Relaxed point defects in AgInW2O8 (P2/c)

Each is one defect in a periodic cell, named by the atoms that it adds and removes. Nearby atoms may have rearranged, and its site needn't be the most stable one. Unless it was free, the lattice is the bulk crystal's, which may come from another functional.

W in place of one Ag atom (Ag7In8O64W17, charge +5), loosely relaxed in r2SCAN:
96
Lattice="0.1492 5.8404 -10.0766 -0.1492 5.8404 10.0766 10.2703 5.8404 -0.0025" pbc="T T T"
W 7.807 9.833 -8.851
O 9.126 11.049 -8.368
O 3.726 8.16 -7.855
O 6.616 9.428 -7.316
O 1.29 6.787 -7.208
W 2.639 7.727 -6.276
In 5.217 10.567 -6.273
Ag 10.355 10.456 -6.147
O 3.872 6.54 -5.641
O 8.879 12.39 -5.601
O 3.773 9.266 -5.378
O 8.555 9.296 -5.339
O 6.513 8.102 -4.786
O 1.741 8.149 -4.733
O 6.343 10.903 -4.479
O 1.631 5.112 -4.428
In 5.179 6.818 -3.771
W 2.694 9.755 -3.774
W 7.648 9.767 -3.788
W 2.717 3.95 -3.748
Ag 10.309 12.732 -3.675
O 3.994 10.9 -3.087
O 8.756 10.91 -3.112
O 4.008 5.062 -2.961
O 3.836 8.1 -2.773
O 8.612 8.168 -2.824
O 8.522 14.059 -2.827
O 1.736 3.447 -2.201
O 1.79 9.283 -2.221
O 6.571 9.274 -2.184
O 6.268 12.411 -1.96
O 6.492 6.551 -1.913
O 1.562 6.606 -1.845
Ag 10.272 16.293 -1.401
Ag 0.027 4.843 -1.278
W 7.722 7.74 -1.281
In 5.121 10.568 -1.296
W 7.558 13.59 -1.297
W 2.722 7.725 -1.217
In 5.103 4.674 -1.137
O 8.688 12.508 -0.558
O 3.991 6.568 -0.469
O 3.806 12.406 -0.503
O 9.078 6.807 -0.353
O 8.557 9.404 -0.375
O 8.487 15.216 -0.353
O 3.524 3.412 -0.173
O 3.736 9.421 -0.244
O 6.63 8.169 0.302
O 1.723 8.295 0.329
O 6.429 14.15 0.251
O 1.18 2.021 0.387
O 6.291 11.068 0.483
O 1.417 5.029 0.629
O 6.34 5.152 0.571
O 1.235 11.041 0.798
W 7.56 9.925 1.102
In 5.044 12.87 1.219
W 10.241 6.791 1.26
In 5.156 7.026 1.288
W 2.549 9.829 1.29
Ag 10.232 12.792 1.258
W 2.624 4.064 1.41
O 8.771 10.883 1.884
O 3.862 10.986 1.949
O 3.893 5.211 2.025
O 9.053 7.852 2.141
O 8.479 14.149 2.187
O 3.768 8.298 2.26
O 6.682 9.263 2.691
O 1.637 3.543 2.892
O 1.714 9.37 2.867
O 6.393 6.575 3.013
O 6.212 12.415 2.98
O 1.506 6.661 3.074
In 5.094 10.53 3.667
W 7.472 13.574 3.735
W 2.637 7.746 3.809
W 7.603 7.702 3.843
Ag 10.175 10.682 3.785
O 8.639 12.459 4.357
O 3.93 6.564 4.469
O 8.462 9.297 4.72
O 3.747 9.371 4.817
O 6.446 8.052 5.279
O 1.679 8.213 5.342
O 6.198 10.911 5.485
O 1.432 5.053 5.628
Ag 10.159 12.739 6.185
In 5.017 6.874 6.295
W 7.493 9.8 6.27
O 8.58 10.96 6.95
O 3.596 8.05 7.318
O 6.31 9.379 7.78
O 1.308 6.544 8.124
W 2.433 7.695 8.761

W in place of one Ag atom (Ag7In8O64W17, charge +4, atomic moments summing to 1 μB), loosely relaxed in r2SCAN:
96
Lattice="0.1492 5.8404 -10.0766 -0.1492 5.8404 10.0766 10.2703 5.8404 -0.0025" pbc="T T T"
W 7.811 9.846 -8.851
O 9.09 11.05 -8.364
O 3.767 8.166 -7.835
O 6.626 9.435 -7.31
O 1.339 6.811 -7.174
W 2.665 7.724 -6.273
In 5.217 10.573 -6.276
Ag 10.354 10.477 -6.166
O 3.903 6.525 -5.623
O 8.869 12.372 -5.598
O 3.79 9.284 -5.361
O 8.562 9.299 -5.335
O 6.518 8.109 -4.789
O 1.757 8.155 -4.73
O 6.344 10.915 -4.48
O 1.625 5.095 -4.417
In 5.177 6.827 -3.772
W 2.698 9.764 -3.774
W 7.64 9.771 -3.789
W 2.72 3.937 -3.736
Ag 10.315 12.729 -3.687
O 3.992 10.911 -3.085
O 8.757 10.906 -3.109
O 4.001 5.065 -2.965
O 3.828 8.108 -2.769
O 8.592 8.167 -2.829
O 8.531 14.053 -2.831
O 1.73 3.432 -2.194
O 1.782 9.29 -2.225
O 6.555 9.287 -2.196
O 6.28 12.412 -1.962
O 6.459 6.534 -1.929
O 1.551 6.615 -1.844
Ag 10.271 16.31 -1.385
Ag 0.022 4.827 -1.276
W 7.695 7.733 -1.284
In 5.118 10.578 -1.293
W 7.569 13.592 -1.295
In 5.112 4.682 -1.154
W 2.712 7.736 -1.216
O 8.697 12.503 -0.556
O 3.975 6.573 -0.472
O 3.828 12.396 -0.51
O 9.038 6.824 -0.39
O 8.548 9.397 -0.372
O 8.494 15.21 -0.353
O 3.563 3.419 -0.181
O 3.725 9.431 -0.247
O 6.436 14.141 0.249
O 6.6 8.163 0.291
O 1.712 8.303 0.325
O 1.287 2.045 0.386
O 6.299 11.056 0.489
O 1.426 5.022 0.622
O 6.325 5.151 0.568
O 1.257 11.054 0.796
W 7.556 9.899 1.111
In 5.05 12.865 1.219
W 10.233 6.813 1.258
In 5.143 7.014 1.287
W 2.539 9.846 1.288
Ag 10.233 12.787 1.257
W 2.628 4.039 1.397
O 8.766 10.868 1.891
O 3.87 10.988 1.95
O 3.887 5.199 2.019
O 8.973 7.856 2.143
O 8.484 14.145 2.19
O 3.761 8.294 2.258
O 6.654 9.263 2.698
O 1.649 3.543 2.89
O 1.707 9.37 2.866
O 6.374 6.566 3.019
O 6.225 12.416 2.981
O 1.501 6.662 3.071
In 5.086 10.538 3.677
W 7.482 13.581 3.732
W 7.615 7.685 3.818
W 2.631 7.751 3.806
Ag 10.181 10.671 3.784
O 8.645 12.461 4.359
O 3.921 6.568 4.47
O 8.467 9.281 4.712
O 3.745 9.363 4.82
O 6.452 8.056 5.27
O 1.674 8.207 5.344
O 6.206 10.909 5.485
O 1.432 5.059 5.623
Ag 10.155 12.738 6.196
In 5.012 6.899 6.301
W 7.492 9.788 6.26
O 8.584 10.946 6.941
O 3.588 8.06 7.332
O 6.314 9.37 7.772
O 1.319 6.524 8.123
W 2.412 7.679 8.8

W in place of one In atom (Ag8In7O64W17, charge +3), loosely relaxed in r2SCAN:
96
Lattice="0.1492 5.8404 -10.0766 -0.1492 5.8404 10.0766 10.2703 5.8404 -0.0025" pbc="T T T"
W 7.729 9.884 -8.739
O 8.909 10.985 -8.138
O 4.102 7.906 -7.932
O 6.597 9.432 -7.251
O 1.655 6.588 -6.96
Ag 0.113 4.794 -6.257
In 5.192 10.645 -6.266
W 2.737 7.708 -6.198
O 8.842 12.446 -5.655
O 4.063 6.537 -5.574
O 8.621 9.271 -5.36
O 3.868 9.323 -5.28
O 6.524 8.142 -4.823
O 1.804 8.127 -4.697
O 6.389 10.95 -4.499
O 1.57 5.061 -4.397
In 5.18 6.92 -3.763
W 7.661 9.785 -3.797
Ag 10.318 12.716 -3.763
W 2.7 3.937 -3.72
W 2.737 9.785 -3.727
O 8.793 10.908 -3.123
O 3.978 5.108 -3.033
O 3.979 10.968 -3.013
O 3.809 8.15 -2.762
O 8.565 8.188 -2.843
O 8.563 13.972 -2.835
O 6.526 9.342 -2.285
O 1.754 3.425 -2.163
O 1.768 9.312 -2.199
O 6.359 6.559 -1.99
O 6.304 12.384 -1.966
O 1.521 6.607 -1.869
In 5.172 4.807 -1.265
W 7.636 7.728 -1.279
In 5.175 10.542 -1.264
Ag 10.262 10.627 -1.265
W 7.624 13.552 -1.338
Ag 10.282 16.464 -1.253
W 2.67 7.734 -1.22
O 8.777 6.623 -0.574
O 8.704 12.435 -0.569
O 3.949 6.58 -0.506
O 3.78 3.58 -0.279
O 8.503 9.358 -0.324
O 4.01 12.44 -0.326
O 8.311 15.083 -0.257
O 3.785 9.375 -0.241
O 6.476 8.194 0.244
O 1.775 2.379 0.343
O 1.734 8.241 0.346
O 6.252 13.738 0.389
O 1.472 5.133 0.603
O 6.291 5.124 0.557
O 1.501 10.931 0.621
O 6.244 11.009 0.594
W 2.645 4.029 1.209
Ag 0.007 1.137 1.275
In 5.107 6.982 1.274
W 2.617 9.782 1.285
W 7.603 9.787 1.257
W 5.116 12.636 1.286
Ag 10.21 12.808 1.262
O 8.726 10.929 1.924
O 3.985 11.009 1.947
O 3.928 5.116 1.99
O 8.486 8.239 2.203
O 8.446 14.07 2.2
O 3.747 8.198 2.308
O 1.897 3.397 2.803
O 6.44 9.383 2.786
O 1.72 9.361 2.869
O 6.21 12.457 2.868
O 1.434 6.631 3.113
O 6.269 6.582 3.053
Ag -0.056 4.777 3.791
W 2.578 7.728 3.828
W 7.551 7.735 3.766
In 5.034 10.523 3.813
W 7.562 13.617 3.786
O 8.604 12.391 4.408
O 3.854 6.552 4.532
O 8.454 9.314 4.744
O 3.691 9.327 4.839
O 6.407 8.159 5.305
O 1.646 8.182 5.389
O 1.425 5.012 5.619
O 6.241 10.97 5.551
In 5.036 6.928 6.3
W 7.482 9.788 6.269
Ag 10.168 12.696 6.312
O 8.645 10.857 6.998
O 3.691 8.137 7.366
O 6.35 9.331 7.824
O 1.469 6.546 8.209
W 2.527 7.75 8.849

W in place of one In atom (Ag8In7O64W17, charge +2, atomic moments summing to 1 μB), loosely relaxed in r2SCAN:
96
Lattice="0.1492 5.8404 -10.0766 -0.1492 5.8404 10.0766 10.2703 5.8404 -0.0025" pbc="T T T"
W 7.726 9.844 -8.754
O 8.89 10.959 -8.143
O 4.009 7.906 -7.921
O 6.59 9.413 -7.258
O 1.629 6.577 -6.946
Ag 0.098 4.773 -6.255
In 5.201 10.635 -6.264
W 2.735 7.698 -6.218
O 8.843 12.45 -5.657
O 4.043 6.534 -5.554
O 8.605 9.284 -5.354
O 3.867 9.324 -5.284
O 6.536 8.154 -4.788
O 1.809 8.139 -4.702
O 6.386 10.961 -4.497
O 1.567 5.061 -4.4
In 5.182 6.931 -3.76
W 7.655 9.786 -3.798
Ag 10.32 12.724 -3.768
W 2.711 3.943 -3.729
W 2.731 9.782 -3.736
O 8.802 10.902 -3.129
O 3.982 5.119 -3.033
O 3.979 10.964 -3.028
O 3.808 8.155 -2.759
O 8.565 8.195 -2.829
O 8.564 13.982 -2.829
O 6.519 9.351 -2.271
O 1.764 3.442 -2.176
O 1.766 9.312 -2.201
O 6.354 6.562 -1.98
O 6.327 12.378 -1.98
O 1.52 6.61 -1.87
In 5.165 4.793 -1.266
W 7.629 7.734 -1.274
In 5.162 10.57 -1.258
Ag 10.273 10.609 -1.27
W 7.635 13.54 -1.319
W 2.668 7.736 -1.217
Ag 10.281 16.465 -1.249
O 8.77 6.627 -0.571
O 8.737 12.42 -0.584
O 3.947 6.576 -0.506
O 4.017 12.461 -0.405
O 3.782 3.565 -0.273
O 8.498 9.358 -0.317
O 8.359 15.089 -0.27
O 3.785 9.375 -0.243
O 1.757 2.372 0.332
O 1.735 8.241 0.343
O 6.472 8.191 0.257
O 6.349 13.736 0.387
O 6.29 5.101 0.549
O 1.484 5.11 0.611
O 1.501 10.931 0.618
O 6.246 11.011 0.594
W 2.646 3.996 1.226
Ag -0.007 1.12 1.28
In 5.108 6.96 1.272
W 2.633 9.799 1.288
W 7.587 9.801 1.256
W 5.111 12.674 1.276
Ag 10.224 12.797 1.264
O 8.722 10.93 1.926
O 3.929 5.099 1.997
O 3.976 11.014 1.95
O 8.485 8.242 2.206
O 8.459 14.058 2.211
O 3.749 8.193 2.293
O 1.853 3.408 2.817
O 6.438 9.379 2.79
O 1.724 9.36 2.862
O 6.199 12.472 2.951
O 1.446 6.632 3.113
O 6.27 6.578 3.051
W 2.589 7.735 3.821
W 7.55 7.738 3.763
In 5.053 10.565 3.803
Ag 10.212 10.622 3.787
W 7.545 13.591 3.779
O 8.604 12.389 4.435
O 3.864 6.56 4.526
O 8.454 9.314 4.747
O 3.7 9.347 4.819
O 6.409 8.159 5.305
O 1.652 8.192 5.376
O 1.422 5.019 5.618
O 6.24 10.966 5.571
In 5.036 6.933 6.304
W 7.487 9.785 6.279
Ag 10.168 12.714 6.31
O 8.647 10.861 7.002
O 3.682 8.151 7.336
O 6.354 9.326 7.83
O 1.462 6.548 8.185
W 2.526 7.744 8.846

In in place of one O atom (Ag8In9O63W16, charge +1, atomic moments summing to 1.9 μB), loosely relaxed in r2SCAN:
96
Lattice="0.1492 5.8404 -10.0766 -0.1492 5.8404 10.0766 10.2703 5.8404 -0.0025" pbc="T T T"
W 7.689 9.794 -8.854
O 8.822 10.921 -8.176
O 3.851 8.116 -7.948
O 6.54 9.338 -7.32
In 0.769 6.203 -6.372
In 5.243 10.631 -6.296
W 2.958 7.992 -6.226
O 4.068 6.577 -5.582
O 8.919 12.523 -5.628
O 8.522 9.337 -5.365
O 3.9 9.401 -5.194
O 6.518 8.169 -4.791
O 1.833 8.301 -4.636
O 1.559 5.116 -4.474
O 6.378 10.988 -4.501
W 2.703 3.971 -3.764
In 5.137 6.956 -3.766
W 7.649 9.825 -3.787
W 2.616 9.839 -3.666
Ag 0.055 7.033 -3.601
O 3.965 5.138 -3.053
O 8.807 10.937 -3.129
O 3.969 10.994 -3.037
O 8.545 8.22 -2.847
O 8.56 14.079 -2.832
O 3.806 8.206 -2.706
O 6.514 9.369 -2.266
O 1.746 3.501 -2.246
O 1.74 9.371 -2.102
O 6.321 6.575 -2.001
O 6.352 12.405 -1.991
O 1.545 6.622 -1.902
In 5.149 4.751 -1.287
W 7.604 7.731 -1.296
In 5.146 10.608 -1.294
Ag 10.273 10.593 -1.264
W 7.626 13.58 -1.287
W 2.691 7.726 -1.198
Ag 10.253 16.471 -1.217
O 8.748 6.605 -0.626
O 3.931 12.406 -0.558
O 8.773 12.462 -0.613
O 3.952 6.553 -0.513
O 3.759 3.553 -0.308
O 8.528 9.313 -0.322
O 8.513 15.16 -0.308
O 3.823 9.362 -0.248
O 6.467 14.007 0.236
O 1.699 2.413 0.271
O 6.485 8.156 0.256
O 1.765 8.22 0.363
O 6.291 5.124 0.504
O 6.308 10.954 0.504
O 1.467 5.125 0.595
O 1.547 10.958 0.639
W 2.618 3.99 1.234
Ag 10.252 6.981 1.151
W 7.588 9.801 1.22
In 5.111 12.751 1.211
In 5.127 6.908 1.261
W 2.702 9.81 1.255
Ag 10.238 12.783 1.267
O 8.726 10.922 1.904
O 3.938 5.13 2.001
O 3.954 10.971 1.99
O 8.503 8.214 2.199
O 8.446 14.042 2.217
O 3.799 8.175 2.284
O 6.468 9.361 2.788
O 1.763 3.559 2.851
O 1.809 9.363 2.853
O 6.243 12.367 3.011
O 6.311 6.569 3.055
O 1.489 6.655 3.119
Ag 10.11 15.32 3.526
Ag -0.05 4.81 3.768
W 2.677 7.72 3.814
W 7.554 7.766 3.751
In 5.079 10.598 3.791
W 7.449 13.54 3.759
O 8.643 12.469 4.435
O 3.911 6.552 4.536
O 8.454 9.359 4.718
O 3.728 9.36 4.805
O 1.667 8.235 5.323
O 6.416 8.172 5.285
O 6.232 10.983 5.57
O 1.379 5.144 5.68
In 5.047 6.955 6.323
W 7.515 9.83 6.269
Ag 10.149 12.81 6.287
O 8.647 10.948 6.964
O 3.646 8.191 7.283
O 6.362 9.361 7.793
O 1.352 6.639 8.156
W 2.517 7.744 8.824

In in place of one O atom (Ag8In9O63W16, charge +3), loosely relaxed in r2SCAN:
96
Lattice="0.1492 5.8404 -10.0766 -0.1492 5.8404 10.0766 10.2703 5.8404 -0.0025" pbc="T T T"
W 7.75 9.816 -8.812
O 8.906 10.935 -8.098
O 3.86 8.105 -7.827
O 6.553 9.349 -7.314
In 0.322 6.603 -7.009
In 5.316 10.678 -6.305
Ag 0.122 3.95 -6.174
W 2.937 8.015 -6.182
O 3.912 6.581 -5.623
O 8.871 12.5 -5.628
O 8.5 9.331 -5.335
O 3.867 9.403 -5.319
O 6.463 8.178 -4.79
O 1.795 8.249 -4.717
O 1.567 5.108 -4.483
O 6.357 10.989 -4.475
W 2.704 3.996 -3.767
In 5.151 6.899 -3.775
W 7.623 9.808 -3.753
Ag 10.312 12.761 -3.694
W 2.653 9.822 -3.639
O 8.777 10.923 -3.101
O 3.977 5.147 -3.045
O 3.967 10.961 -3.014
O 3.762 8.16 -2.793
O 8.505 8.202 -2.832
O 8.575 14.095 -2.817
O 1.786 3.5 -2.223
O 6.479 9.367 -2.237
O 1.743 9.363 -2.125
O 6.257 6.582 -1.988
O 6.359 12.41 -1.967
O 1.528 6.62 -1.903
In 5.17 4.749 -1.254
W 7.532 7.73 -1.296
Ag 10.281 10.603 -1.262
W 7.635 13.584 -1.272
Ag 10.228 16.3 -1.305
W 2.693 7.699 -1.203
In 5.166 10.619 -1.22
O 8.575 6.5 -0.637
O 8.787 12.475 -0.596
O 3.947 6.536 -0.504
O 3.977 12.422 -0.52
O 3.781 3.559 -0.252
O 3.812 9.346 -0.255
O 8.564 9.271 -0.31
O 8.534 15.172 -0.27
O 1.777 2.427 0.296
O 1.766 8.199 0.343
O 6.473 8.19 0.267
O 6.493 14.036 0.263
Ag 0.094 1.079 0.41
O 6.372 10.96 0.543
O 1.498 5.14 0.598
O 6.314 5.129 0.562
O 1.539 10.917 0.653
W 2.627 4.009 1.247
W 7.657 9.792 1.229
In 5.168 12.758 1.247
In 5.128 6.932 1.254
W 2.698 9.779 1.279
Ag 10.237 12.82 1.291
O 8.787 10.915 1.915
O 3.908 5.104 2.027
O 3.959 10.961 1.986
O 8.457 14.058 2.248
O 3.789 8.165 2.292
O 8.569 8.198 2.259
O 1.672 3.446 2.811
O 6.507 9.347 2.785
O 1.775 9.327 2.855
O 6.293 6.596 3.048
O 1.5 6.618 3.137
O 6.227 12.373 3.066
W 2.664 7.706 3.83
W 7.516 7.794 3.78
In 5.095 10.551 3.767
Ag 10.207 10.675 3.808
W 7.473 13.554 3.775
O 3.916 6.538 4.548
O 8.644 12.479 4.475
O 3.72 9.368 4.798
O 8.456 9.354 4.751
O 6.398 8.189 5.295
O 1.684 8.208 5.358
O 6.211 10.978 5.564
O 1.405 5.088 5.677
In 5.064 6.934 6.332
W 7.517 9.847 6.294
Ag 10.163 12.81 6.315
O 8.641 10.983 6.968
O 3.711 8.199 7.311
O 6.385 9.382 7.824
O 1.42 6.647 8.16
W 2.596 7.759 8.807

In in place of one O atom (Ag8In9O63W16, charge +5), loosely relaxed in r2SCAN:
96
Lattice="0.1492 5.8404 -10.0766 -0.1492 5.8404 10.0766 10.2703 5.8404 -0.0025" pbc="T T T"
W 7.723 9.779 -8.847
O 8.87 10.886 -8.136
O 3.933 8.072 -7.85
O 6.516 9.337 -7.32
Ag 10.341 10.534 -6.322
In 5.279 10.674 -6.329
W 3.159 7.909 -6.187
O 8.994 12.686 -5.763
O 4.035 6.478 -5.574
O 8.475 9.384 -5.358
O 3.874 9.3 -5.27
O 1.627 7.759 -5.161
O 6.4 8.192 -4.799
O 1.574 4.991 -4.515
O 6.282 10.986 -4.483
W 2.728 3.924 -3.765
W 7.576 9.794 -3.787
In 5.237 6.848 -3.693
Ag 10.264 12.522 -3.633
W 2.69 9.751 -3.546
O 8.686 10.922 -3.09
O 3.983 5.113 -3.036
O 3.867 10.981 -2.995
O 3.64 8.096 -2.914
O 8.491 8.214 -2.861
O 8.598 14.063 -2.847
O 6.423 9.305 -2.256
O 1.766 3.411 -2.243
O 1.671 9.32 -2.118
O 6.357 12.391 -1.982
O 6.336 6.53 -1.924
O 1.479 6.593 -1.848
Ag 0.035 4.713 -1.321
In 5.166 4.696 -1.264
W 7.629 7.715 -1.282
W 7.654 13.558 -1.294
W 2.634 7.684 -1.165
In 5.194 10.601 -1.209
Ag 10.262 16.46 -1.163
O 8.797 6.616 -0.63
O 8.779 12.44 -0.595
O 3.932 6.525 -0.549
O 3.967 12.373 -0.538
O 8.595 9.333 -0.354
O 3.724 3.523 -0.295
O 3.787 9.335 -0.29
O 8.523 15.156 -0.309
O 6.478 14.018 0.221
O 1.72 2.275 0.271
O 6.584 8.165 0.317
O 1.758 8.185 0.375
O 6.268 5.108 0.546
O 1.432 5.021 0.606
O 6.395 10.94 0.558
O 1.55 10.949 0.676
W 2.615 3.908 1.169
Ag 10.251 6.765 1.227
In 5.118 6.93 1.17
W 7.721 9.805 1.188
In 5.213 12.698 1.205
Ag 10.209 12.866 1.235
W 2.704 9.806 1.298
O 3.824 5.009 2.028
O 8.843 10.896 1.959
O 3.986 10.963 2
O 8.42 14.04 2.228
O 3.874 8.195 2.271
O 8.664 8.271 2.259
O 1.659 3.144 2.736
O 6.569 9.291 2.789
O 1.793 9.344 2.855
O 6.312 6.511 2.967
O 1.619 6.639 2.996
O 6.244 12.36 3.063
W 7.38 7.74 3.737
Ag -0.052 5.482 3.839
W 2.704 7.742 3.791
In 10.178 8.6 3.784
In 5.144 10.528 3.77
W 7.44 13.61 3.771
O 3.945 6.525 4.512
O 8.569 12.56 4.579
O 8.505 9.398 4.739
O 3.782 9.323 4.806
O 1.728 8.144 5.328
O 6.441 8.137 5.275
O 1.347 4.635 5.465
O 6.263 10.936 5.582
In 5.037 6.937 6.334
Ag -0.091 7.076 6.347
W 7.575 9.85 6.348
O 8.677 10.988 7.017
O 3.685 8.154 7.314
O 6.405 9.361 7.8
O 1.414 6.508 8.069
W 2.507 7.645 8.797

In in place of one O atom (Ag8In9O63W16, charge -1), loosely relaxed in r2SCAN:
96
Lattice="0.1492 5.8404 -10.0766 -0.1492 5.8404 10.0766 10.2703 5.8404 -0.0025" pbc="T T T"
W 7.669 9.765 -8.857
O 8.73 10.991 -8.25
O 3.772 8.019 -8.038
O 6.523 9.316 -7.314
Ag 10.217 9.795 -6.602
In 0.937 6.374 -6.441
In 5.209 10.612 -6.284
W 3.101 8.107 -6.249
O 4.106 6.635 -5.614
O 8.913 12.54 -5.592
O 8.535 9.343 -5.355
O 3.963 9.395 -5.015
O 6.541 8.147 -4.786
O 1.902 8.333 -4.613
O 1.604 5.175 -4.508
O 6.377 10.98 -4.503
W 2.697 3.988 -3.789
W 7.655 9.816 -3.786
Ag 0.09 7.042 -3.674
In 5.116 7 -3.736
W 2.583 9.858 -3.613
O 3.972 5.149 -3.066
O 8.807 10.929 -3.112
O 3.939 11.028 -2.989
O 8.541 8.215 -2.859
O 8.574 14.046 -2.842
O 3.792 8.226 -2.634
O 1.738 3.522 -2.273
O 6.499 9.348 -2.268
O 1.704 9.367 -2.056
O 6.314 6.569 -1.988
O 6.36 12.382 -1.992
O 1.503 6.629 -1.898
In 5.145 4.729 -1.315
W 7.602 7.73 -1.288
In 5.13 10.584 -1.291
Ag 10.267 10.577 -1.274
W 7.637 13.565 -1.295
W 2.661 7.711 -1.168
Ag 10.248 16.471 -1.187
O 8.772 6.593 -0.673
O 8.776 12.441 -0.604
O 3.92 6.526 -0.506
O 3.924 12.398 -0.549
O 3.728 3.558 -0.347
O 8.521 9.294 -0.316
O 8.502 15.14 -0.328
O 3.833 9.327 -0.223
O 1.646 2.439 0.221
O 6.457 13.979 0.22
O 6.485 8.12 0.28
O 1.748 8.215 0.393
O 6.242 5.074 0.484
O 6.303 10.923 0.49
O 1.386 5.133 0.629
O 1.587 10.953 0.632
Ag 10.237 6.928 1.127
W 2.572 3.988 1.184
W 7.586 9.78 1.234
In 5.128 12.71 1.205
In 5.115 6.851 1.255
W 2.715 9.792 1.279
Ag 10.207 12.807 1.3
O 8.724 10.905 1.912
O 3.937 5.092 1.994
O 3.978 10.945 2.013
O 8.504 8.195 2.199
O 8.48 14.097 2.223
O 3.8 8.136 2.281
O 6.465 9.358 2.796
O 1.833 3.586 2.906
O 1.806 9.344 2.856
O 6.275 12.363 2.988
O 6.301 6.545 3.057
O 1.477 6.639 3.132
W 7.547 7.739 3.744
Ag -0.037 4.778 3.771
W 2.658 7.721 3.81
In 5.106 10.62 3.813
W 7.485 13.544 3.774
O 8.686 12.466 4.427
O 3.897 6.551 4.549
O 8.457 9.351 4.708
O 3.738 9.368 4.792
O 6.413 8.165 5.286
O 1.655 8.259 5.313
O 6.251 10.979 5.586
O 1.355 5.155 5.693
In 5.048 6.945 6.326
W 7.526 9.81 6.261
Ag 10.143 12.827 6.287
O 8.666 10.916 6.968
O 3.651 8.196 7.279
O 6.369 9.331 7.778
O 1.344 6.649 8.127
W 2.519 7.741 8.807

In in place of one O atom (Ag8In9O63W16, charge -3), loosely relaxed in r2SCAN:
96
Lattice="0.1492 5.8404 -10.0766 -0.1492 5.8404 10.0766 10.2703 5.8404 -0.0025" pbc="T T T"
W 7.634 9.802 -8.861
O 8.661 11.063 -8.25
O 3.874 8.256 -7.959
O 6.604 9.328 -7.306
Ag 10.151 10.129 -6.699
In 1.262 6.474 -6.409
In 5.04 10.533 -6.348
W 3.172 8.341 -6.096
O 4.185 6.685 -5.602
O 8.787 12.476 -5.603
O 8.64 9.3 -5.368
O 6.777 8.028 -4.741
O 1.82 8.155 -4.611
O 4.425 8.971 -4.619
O 1.629 5.216 -4.535
O 6.425 10.934 -4.545
W 2.692 4 -3.796
W 2.777 9.681 -3.786
W 7.67 9.787 -3.829
In 5.142 7.052 -3.741
Ag 10.281 12.818 -3.679
O 8.844 10.89 -3.152
O 3.984 5.164 -3.09
O 4.018 11.035 -2.956
O 8.627 8.193 -2.793
O 8.543 14.057 -2.834
O 3.794 8.174 -2.534
O 1.727 3.506 -2.301
O 6.544 9.333 -2.285
O 1.668 9.207 -2.16
O 6.344 6.578 -2
O 6.364 12.403 -1.98
O 1.45 6.506 -1.848
In 5.078 4.785 -1.311
W 7.644 7.719 -1.289
In 5.123 10.548 -1.292
Ag 10.224 10.524 -1.288
Ag 0.031 10.578 -1.298
W 7.62 13.584 -1.275
W 2.519 7.725 -1.192
O 8.774 6.579 -0.61
O 8.764 12.455 -0.603
O 3.864 6.553 -0.534
O 3.927 12.42 -0.523
O 3.683 3.551 -0.39
O 8.505 9.289 -0.291
O 8.496 15.163 -0.316
O 3.81 9.336 -0.19
O 1.659 2.385 0.222
O 6.449 13.992 0.25
O 6.467 8.138 0.258
O 1.692 8.237 0.414
O 6.195 5.088 0.471
O 6.274 10.939 0.497
O 1.236 5.027 0.642
O 1.534 10.953 0.585
W 2.532 3.97 1.176
In 5.042 6.912 1.204
Ag 10.244 6.915 1.233
In 5.066 12.779 1.248
W 2.684 9.823 1.27
W 7.535 9.78 1.252
Ag 10.205 12.747 1.305
O 3.819 5.179 1.797
O 8.682 10.902 1.912
O 3.927 11.014 2.01
O 8.447 8.211 2.221
O 8.564 14.132 2.211
O 3.753 8.191 2.269
O 1.768 9.401 2.85
O 6.398 9.404 2.799
O 1.798 3.641 2.918
O 6.216 6.591 3.01
O 6.337 12.406 2.965
O 1.442 6.658 3.143
W 7.6 13.532 3.737
W 7.469 7.72 3.757
W 2.619 7.762 3.802
In 5.055 10.71 3.815
Ag -0.007 4.728 3.862
O 8.793 12.411 4.335
O 3.86 6.625 4.543
O 8.406 9.333 4.715
O 3.711 9.408 4.773
O 6.364 8.149 5.323
O 1.625 8.303 5.313
O 6.236 10.977 5.577
O 1.593 5.131 5.686
Ag -0.057 6.862 6.247
In 5.01 6.858 6.331
W 7.479 9.801 6.27
O 8.64 10.916 6.946
O 3.652 8.196 7.257
O 6.344 9.371 7.814
O 1.338 6.634 8.132
W 2.528 7.728 8.783
